Relaxed structures: amorphous La41Nb29Ta21Hf9 oxide

A learned potential made each cell by melting and quenching, and DFT then relaxed it at 0 K.

A cell of the glass, with its volume free (Hf3La13Nb10O68Ta7), relaxed in r2SCAN+rVV10:
101
Lattice="11.35 0 0 0 11.35 0 0 0 11.35" pbc="T T T"
O 3.354 1.781 0.014
O 3.509 10.065 0.11
O 10.354 6.9 0.406
O 3.253 7.623 0.453
O 8.205 8.722 0.574
Ta 10.272 8.831 0.589
O 0.703 2.14 0.906
O 5.797 7.369 0.944
La 1.633 5.915 1.029
O 0.888 9.003 1.005
Nb 4.777 8.975 1.058
O 9.656 10.607 1.164
O 2.974 3.955 1.313
O 9.751 3.361 1.524
O 2.397 0.153 1.88
Ta 2.602 2.09 1.945
O 5.957 10.025 2.09
O 7.779 0.65 2.308
La 10.141 1.131 2.414
Hf 8.006 9.956 2.377
O 8.847 5.9 2.49
O 4.31 2.233 2.745
O 9.894 8.62 2.722
O 3.683 8.992 2.799
La 4.847 4.732 2.906
Nb 9.915 4.472 3.002
O 0.226 5.306 3.066
O 3.04 6.181 3.123
Nb 2.183 10.139 3.127
O 0.342 10.928 3.413
O 1.573 2.418 3.471
O 7.431 8.597 3.757
La 6.215 1.351 3.867
O 6.405 6.204 4.135
O 1.176 8.634 4.123
O 9.127 10.683 4.063
O 10.216 2.807 4.232
Hf 8.439 6.963 4.187
Ta 10.72 9.413 4.32
O 6.301 3.598 4.403
O 2.8 11.113 4.529
La 5.334 8.33 4.617
O 8.825 4.788 4.705
La 1.697 6.141 4.843
O 5.443 10.715 4.974
O 10.118 7.794 5.194
O 3.662 4.511 5.255
La 1.194 1.442 5.466
O 7.844 1.327 5.683
Hf 6.853 4.946 5.815
O 10.723 10.616 5.92
O 4.065 1.691 5.998
Nb 9.791 3.481 6.091
O 7.94 6.689 6.182
O 3.592 9.149 6.248
Nb 8.784 11.176 6.17
O 7.824 9.663 6.271
Ta 4.13 11.077 6.253
O 11.141 4.696 6.376
O 5.225 6.783 6.516
O 10.527 1.888 6.801
Ta 3.861 3.467 6.783
O 2.004 3.145 7.034
O 8.287 3.936 7.119
O 2.252 7.134 7.105
O 2.164 11.09 7.083
O 5.721 4.004 7.224
La 9.309 8.062 7.523
O 0.289 8.918 7.589
Ta 2.104 9.125 7.644
O 5.077 10.999 7.801
O 3.482 5.099 7.995
Nb 4.163 6.818 7.985
O 9.095 11.099 8.106
La 1.086 4.957 8.557
La 11.292 0.152 8.666
O 10.136 6.144 8.841
O 3.446 8.428 8.949
O 4.217 2.733 9.001
La 6.888 3.307 9.295
O 7.811 8.505 9.271
O 0.596 2.522 9.386
O 5.501 6.772 9.382
O 1.811 10.163 9.418
La 4.442 0.213 9.911
O 6.595 1.175 9.978
O 1.237 7.277 10.086
O 9.175 3.72 10.188
O 10.384 9.485 10.208
O 2.616 4.942 10.347
La 8.106 10.808 10.278
Nb 9.652 5.591 10.501
O 9.969 1.098 10.551
Nb 6.764 7.632 10.551
Ta 3.791 3.535 10.701
O 7.805 6.003 10.709
O 5.865 9.456 10.749
Nb 2.061 8.734 10.785
Nb 10.89 2.701 10.876
O 0.034 4.69 10.908
O 5.491 4.04 11.176

A cell of the glass, with its volume free (Hf3La14Nb9O67Ta7), relaxed in r2SCAN+rVV10:
100
Lattice="11.3337 0 0 0 11.3337 0 0 0 11.3337" pbc="T T T"
O 1.809 8.879 0.048
La 2.802 6.65 0.095
O 2.146 4.268 0.163
O 6.067 2.202 0.415
La 5.186 9.637 0.841
O 6.779 7.589 0.992
Nb 10.941 5.942 1.145
O 0.589 10.967 1.077
O 3.254 11.042 1.293
Hf 5.596 3.846 1.493
O 11.015 4.111 1.562
O 9.653 7.167 1.551
La 10.53 1.56 1.75
O 7.976 0.926 1.848
O 3.827 2.73 1.817
O 7.584 4.313 1.986
O 4.131 5.411 2.049
O 3.508 8.09 2.021
O 1.153 6.517 2.063
Nb 3.456 1.087 2.601
O 1.385 1.732 2.579
La 1.357 9.137 2.564
La 1.906 4.073 2.744
O 6.426 9.746 2.863
La 7.957 7.64 3.011
O 5.085 0.571 3.31
O 9.517 2.868 3.445
Nb 3.844 6.774 3.418
Ta 7.499 11.211 3.434
O 5.876 3.381 3.574
O 8.956 10.089 3.571
Ta 7.774 3.725 3.766
O 2.438 11.027 3.94
O 5.564 7.114 4.077
O 10.775 0.714 4.313
O 2.809 5.551 4.302
O 9.93 6.487 4.338
O 2.937 2.198 4.353
O 7.456 5.495 4.509
O 2.981 8.327 4.467
O 7.731 1.73 4.641
Nb 1.304 1.105 4.681
O 0.383 8.989 4.73
La 4.719 10.041 5.071
O 0.4 2.945 5.153
O 6.94 10.768 5.291
Ta 9.726 2.1 5.367
O 7.874 7.791 5.461
La 4.669 3.103 5.589
O 8.94 3.882 5.567
Nb 9.256 5.927 5.905
Ta 6.298 6.66 5.943
La 9.653 9.415 5.984
Nb 1.721 8.568 6.064
O 4.795 0.814 6.447
O 4.849 5.372 6.364
O 9.045 0.59 6.504
O 1.302 0.674 6.461
O 5.368 8.151 6.54
O 2.58 3.769 6.652
O 2.056 6.843 6.689
O 3.052 9.764 6.84
Hf 6.903 0.819 6.864
O 10.943 5.119 6.875
O 6.544 2.744 7.031
Nb 0.728 3.621 7.117
O 7.525 5.739 7.085
O 9.756 7.318 7.085
O 10.401 2.532 7.18
O 0.425 9.008 7.349
Hf 3.391 5.483 7.899
O 6.185 10.439 7.902
La 2.978 0.539 8.108
La 0.201 6.928 8.546
O 9.162 9.94 8.521
La 4.401 8.584 8.644
O 1.065 2.357 8.666
O 1.482 4.755 8.702
La 10.339 0.784 8.777
La 6.766 4.205 8.853
O 5.165 6.156 8.856
O 7.643 0.877 9.001
O 3.896 3.665 9.031
O 2.678 6.997 9.098
Nb 7.464 10.107 9.227
O 0.958 10.973 9.412
O 6.765 8.411 9.542
O 3.633 10.49 9.937
Nb 2.315 3.253 9.985
O 7.901 5.992 9.984
O 8.148 3.047 10.319
O 2.487 1.519 10.621
Ta 6.39 6.736 10.694
O 0.198 6.315 10.788
O 4.656 7.879 10.868
O 9.609 0.981 11.019
Ta 1.889 10.711 11.016
O 7.027 10.774 10.993
Ta 7.691 1.42 11.064
O 5.611 5.042 11.21

A cell of the glass, with its volume free (Hf3La13Nb10O68Ta7), relaxed in r2SCAN+rVV10:
101
Lattice="11.2417 0 0 0 11.2417 0 0 0 11.2417" pbc="T T T"
O 0.857 4.881 0.04
Ta 2.252 8.665 0.007
O 8.845 7.5 0.362
O 0.99 10.082 0.422
O 5.801 2.717 0.481
O 3.56 1.151 0.65
La 8.234 3.705 0.574
Ta 7.728 9.074 0.581
O 0.81 7.695 0.978
O 10.504 2.233 1.128
O 9.643 9.938 1.11
O 9.852 5.309 1.348
Nb 4.205 2.964 1.376
La 5.239 6.859 1.408
O 3.473 8.883 1.451
O 7.173 5.464 1.634
O 7.088 10.576 1.602
La 4.839 10.716 1.85
O 2.202 2.869 2.14
Hf 11.224 9.304 2.202
La 8.873 0.599 2.294
Nb 8.674 6.549 2.285
La 0.866 5.733 2.365
O 7.345 7.99 2.363
Ta 0.474 2.151 2.495
O 4.417 4.603 2.487
O 0.598 0.212 2.665
O 10.273 7.576 2.789
O 5.121 1.823 2.896
O 7.837 2.748 2.964
O 11.233 3.884 3.38
O 3.298 6.784 3.66
O 1.247 9.012 3.889
O 9.754 10.073 3.865
O 10.324 1.743 3.967
O 8.703 5.538 3.991
O 4.885 10.111 4.054
O 7.432 0.261 4.247
Ta 6.499 2.03 4.287
Hf 9.398 3.607 4.363
Nb 4.516 5.237 4.372
O 0.878 6.35 4.711
O 5.801 6.439 4.775
O 5.543 3.663 4.853
Nb 2.146 7.729 4.887
La 0.399 11.213 5.141
O 2.739 0.522 5.293
Nb 8.446 10.211 5.316
O 7.934 2.605 5.507
Ta 4.259 10.816 5.628
O 3.315 4.866 5.732
O 5.446 1.16 5.765
O 3.221 9.056 5.931
La 7.84 6.714 5.996
O 9.649 8.438 6.035
O 10.069 4.089 6.123
O 7.121 9.227 6.233
O 9.335 0.075 6.399
O 0.473 1.932 6.47
La 0.98 4.891 6.732
O 1.622 7.453 6.843
La 4.589 3.087 7.089
O 0.76 9.804 7.114
O 7.516 4.748 7.23
Nb 10.93 8.179 7.379
La 8.904 2.634 7.618
O 4.416 10.458 7.591
O 10.663 6.356 7.834
O 2.446 3.076 7.886
Hf 2.635 9.278 7.985
Nb 1.002 1.759 8.199
O 5.04 5.055 8.223
O 7.198 7.139 8.318
O 7.243 0.729 8.421
O 2.119 0.175 8.523
O 4.189 7.84 8.459
La 6.302 9.412 8.673
O 10.528 1.242 8.849
O 0.231 3.629 8.877
O 2.354 5.434 8.937
Ta 6.995 5.363 8.951
O 10.141 8.67 8.977
O 4.585 1.847 9.128
O 7.022 3.265 9.38
Ta 4.026 6.257 9.399
O 1.51 8.267 9.428
O 8.627 5.164 9.918
Nb 3.498 0.644 10.03
Nb 6.639 1.436 9.991
Nb 1.805 3.915 10.071
O 3.336 9.916 10.079
O 8.092 9.889 10.143
O 1.87 1.956 10.21
La 10.333 10.668 10.173
La 10.496 6.515 10.291
O 5.686 5.911 10.422
O 5.431 0.008 10.521
O 8.155 1.349 11.104
O 3.487 3.955 11.089
O 3.307 6.889 11.087
O 6.031 8.546 11.196

A cell of the glass, with its volume free (Hf3La14Nb9O67Ta7), relaxed in r2SCAN+rVV10:
100
Lattice="11.2803 0 0 0 11.2803 0 0 0 11.2803" pbc="T T T"
La 5.67 8.036 0.059
O 8.607 0.315 0.435
O 2.556 2.043 0.513
O 4.449 6.046 0.642
O 1.998 4.714 0.673
O 8.045 9.005 0.697
O 10.685 9.627 0.667
Ta 0.928 3.277 1.183
Nb 2.415 6.633 1.156
O 3.319 8.439 1.26
Nb 7.032 10.995 1.361
O 7.955 3.438 1.467
O 6.803 6.589 1.595
O 5.502 9.858 1.636
La 8.871 5.603 1.723
Nb 0.609 10.982 1.734
O 0.854 7.26 1.892
O 0.021 1.402 2.025
O 10.703 4.029 1.998
Nb 9.379 9.197 2.041
O 6.39 1.282 2.054
O 5.156 3.786 2.174
O 2.42 10.862 2.229
Hf 5.281 5.748 2.562
La 3.871 1.641 2.788
O 3.168 5.922 2.838
O 1.794 3.062 2.92
Ta 3.833 9.436 2.899
O 8.105 10.334 2.949
O 9.479 7.654 2.997
O 10.908 10.06 3.11
Nb 7.192 2.914 3.176
O 4.984 7.902 3.511
O 7.527 4.855 3.654
O 4.569 10.902 3.856
O 8.678 2.205 4.004
O 2.574 8.926 4.138
La 10.973 2.756 4.275
O 5.892 2.364 4.399
La 0.699 7.687 4.392
O 0.533 5.146 4.643
O 5.186 5.519 4.633
La 2.861 4.372 4.74
O 3.25 2.032 4.873
Ta 4.737 7.26 5.348
Hf 7.9 5.673 5.522
La 8.423 9.619 5.451
O 3.005 6.715 5.641
O 9.684 6.723 5.608
O 6.919 7.538 5.625
O 9.413 4.157 5.719
O 7.356 0.189 5.878
La 4.889 0.739 5.913
O 11.079 9.487 5.863
O 10.836 0.971 6.116
O 6.941 4.178 6.424
Ta 10.9 5.397 6.377
O 4.804 8.911 6.505
La 8.297 2.108 6.724
O 0.602 3.621 6.753
O 0.834 6.697 6.875
Nb 0.504 10.838 6.894
O 2.478 10.779 6.865
O 3.668 4.078 6.976
O 5.191 6.291 7.133
Ta 5.395 4.206 7.555
O 7.945 6.203 7.665
O 7.845 9.273 7.657
O 5.891 2.319 7.764
Hf 6.546 7.779 7.838
Nb 3.719 9.626 8.04
O 2.225 8.511 8.203
O 5.042 11.078 8.164
O 10.412 5.256 8.339
La 2.744 6.198 8.254
O 11 10.409 8.529
O 1.343 1.504 8.588
O 9.789 2.751 8.589
Nb 0.369 3.214 8.63
O 7.878 0.835 8.908
O 4.864 8.327 9.022
O 1.718 4.327 9.229
O 5.201 4.839 9.282
Ta 9.07 6.332 9.257
Nb 6.055 0.988 9.424
O 4.056 1.694 9.74
O 7.446 7.556 9.694
O 10.141 7.795 9.712
La 8.75 9.93 9.737
O 2.964 10.511 9.726
Ta 2.345 0.99 10.122
La 0.978 8.907 10.172
O 2.173 6.973 10.525
O 6.393 2.427 10.573
O 0.107 2.764 10.738
O 8.865 5.138 10.65
O 6.316 10.788 10.664
La 8.87 2.512 10.8
La 4.38 3.769 11.142
O 1.02 11.221 11.13

A cell of the glass, with its volume free (Hf3La13Nb10O68Ta7), relaxed in r2SCAN+rVV10:
101
Lattice="11.2983 0 0 0 11.2983 0 0 0 11.2983" pbc="T T T"
La 7.418 5.093 0.192
La 4.27 7.466 0.153
O 1.836 6.908 0.369
O 11.097 9.659 0.831
O 0.664 4.738 0.938
La 8.813 9.186 1.038
La 10.802 2.504 1.11
La 3.432 1.522 1.274
O 2.284 10.603 1.409
O 5.281 5.795 1.634
O 6.805 10.288 1.585
O 5.674 1.414 1.749
O 8.773 1.587 1.819
Ta 1.137 6.258 2.011
O 4.241 8.574 2.343
O 7.017 3.713 2.376
O 8.001 6.587 2.354
O 1.478 2.445 2.545
O 9.716 4.127 2.599
O 10.773 6.663 2.819
O 1.667 8.018 2.82
Nb 5.435 4.525 2.94
O 3.928 3.38 2.98
Ta 2.813 9.606 2.992
O 9.337 10.313 3.032
Ta 5.983 11.22 2.985
O 4.035 11.197 3.15
O 2.094 5.336 3.352
Hf 8.461 2.532 3.534
Nb 9.122 5.715 3.489
O 6.997 1.197 4.022
O 10.389 1.504 3.971
Nb 2.103 3.395 3.973
O 0.983 10.4 3.996
Ta 10.491 10.876 4.316
O 5.552 5.46 4.477
La 5.127 7.82 4.509
O 6.133 10.062 4.525
O 8.181 4.473 4.604
O 3.106 9.171 4.834
O 0.429 3.545 4.917
O 2.802 1.913 4.951
La 0.589 7.775 5.031
O 9.524 6.734 5.167
O 10.01 9.235 5.344
O 8.783 2.22 5.703
O 3.209 4.178 5.813
O 6.879 7.73 5.929
Nb 10.794 2.313 6.052
O 10.709 0.312 6.203
O 5.931 2.852 6.176
La 2.287 11.04 6.247
La 6.847 0.432 6.326
O 4.463 0.628 6.308
Ta 4.142 2.494 6.403
O 1.247 6.096 6.423
Nb 8.646 8.116 6.381
O 3.996 6.905 6.479
La 7.772 4.188 6.828
O 1.147 9.054 6.992
O 1.184 2.002 7.062
Nb 2.832 5.575 7.115
O 8.073 9.818 7.052
O 10.172 3.621 7.326
O 8.044 6.593 7.719
O 3.644 9.363 7.844
O 9.897 8.126 7.94
O 4.813 4.947 8.109
O 3.817 2.446 8.247
La 5.69 7.318 8.209
O 8.207 1.996 8.404
O 5.937 0.093 8.573
O 2.212 4.342 8.59
Nb 2.047 8.687 8.602
La 9.769 10.56 8.564
O 2.531 0.164 8.784
O 10.813 1.338 8.919
O 2.604 6.909 8.853
Hf 1.616 2.02 9.105
Ta 9.519 6.614 9.145
Nb 9.664 2.862 9.187
O 8.861 4.8 9.255
Nb 4.468 10.65 9.344
O 0.018 6.279 9.461
O 0.445 9.534 9.487
Nb 4.327 3.912 9.67
O 5.298 8.984 9.846
O 0.23 3.455 10.025
Hf 1.45 5.19 10.332
O 6.043 6.348 10.272
O 2.742 9.309 10.417
O 5.865 3.338 10.528
O 2.918 2.769 10.564
O 8.659 10.667 10.556
O 8.851 7.211 10.743
O 3.527 5.224 10.75
O 4.57 0.275 10.919
O 8.896 2.894 10.919
O 0.994 0.916 11.005
Ta 1.157 10.339 11.146
La 7.126 1.083 11.21

A cell of the glass, with its volume free (Hf3La14Nb9O67Ta7), relaxed in r2SCAN+rVV10:
100
Lattice="11.2889 0 0 0 11.2889 0 0 0 11.2889" pbc="T T T"
O 9.975 10.391 0.043
O 4.582 3.462 0.254
O 5.229 10.995 0.266
O 6.34 5.288 0.625
O 11.22 7.871 0.613
O 2.636 5.852 0.702
Ta 7.203 7.052 0.697
La 9.281 3.157 1.227
O 11.038 4.872 1.183
O 8.718 8.19 1.193
La 2.022 3.594 1.264
Ta 10.192 6.523 1.361
O 0.13 1.871 1.472
O 7.412 10.361 1.458
O 5.845 8.059 1.661
Nb 3.491 7.395 1.839
Ta 5.529 10.032 1.814
Nb 9.34 10.086 1.806
O 3.655 9.461 1.907
O 7.049 2.912 2.038
Nb 5.514 3.998 2.187
O 8.381 5.938 2.203
O 11.213 10.502 2.433
O 9.085 0.601 2.519
O 4.466 5.741 2.472
O 1.869 7.569 2.567
O 4.264 2.767 2.721
Nb 11.157 0.928 3.192
O 10.471 6.761 3.263
O 1.728 3.966 3.41
O 5.304 10.949 3.437
O 9.122 9.11 3.555
O 10.17 2.712 3.727
O 1.588 1.005 3.821
La 6.956 1.36 3.956
O 6.006 4.461 4.019
O 6.793 7.132 4.049
O 4.007 7.722 3.964
Ta 8.597 6.729 4.105
La 2.992 10.038 4.22
La 1.367 6.003 4.335
Ta 4.995 6.175 4.51
O 10.465 0.059 4.921
La 3.152 2.653 4.951
O 8.573 5.113 4.956
O 3.546 5.106 5.104
Ta 9.217 9.969 5.296
O 7.612 10.839 5.429
Nb 9.821 3.435 5.454
O 8.108 2.516 5.591
O 5.423 2.12 5.701
O 11.132 4.817 5.674
O 9.079 7.851 5.701
O 1.356 9.336 5.734
O 3.15 0.382 5.854
O 5.657 6.161 6.289
O 3.934 8.988 6.51
O 10.708 2.297 6.617
La 6.564 3.981 6.577
O 1.725 6.674 6.69
La 0.905 0.256 6.924
O 10.018 9.743 7.009
La 5.259 0.079 7.145
Nb 2.254 8.396 7.144
O 2.074 2.806 7.351
O 8.838 4.129 7.466
Nb 9.012 8.073 7.729
O 7.467 9.08 7.7
La 0.678 4.817 7.872
La 5.597 7.678 8.137
O 7.748 6.53 8.186
O 10.216 6.487 8.229
O 7.199 0.726 8.539
La 9.115 1.96 8.524
O 1.308 9.457 8.475
O 3.442 0.644 8.66
O 4.944 3.22 8.723
O 3.319 7.759 8.762
O 11.098 0.689 8.923
Hf 3.007 2.529 9.035
O 5.331 9.889 8.993
Ta 8.98 5.274 9.144
O 9.545 8.818 9.394
O 10.389 4.081 9.541
O 2.492 4.611 9.515
O 7.446 4.02 9.715
O 4.856 5.851 9.663
O 1.068 7.041 9.778
La 7.382 10.323 10.022
Nb 2.777 6.432 10.148
Nb 5.603 4.27 10.196
Hf 0.089 8.909 10.199
La 3.428 10.164 10.253
O 6.83 7.875 10.404
O 1.784 2.021 10.596
O 9.487 1.703 10.846
Hf 0.099 0.834 10.869
O 8.925 6.037 11
O 1.179 10.402 10.98
O 3.638 7.905 11.232
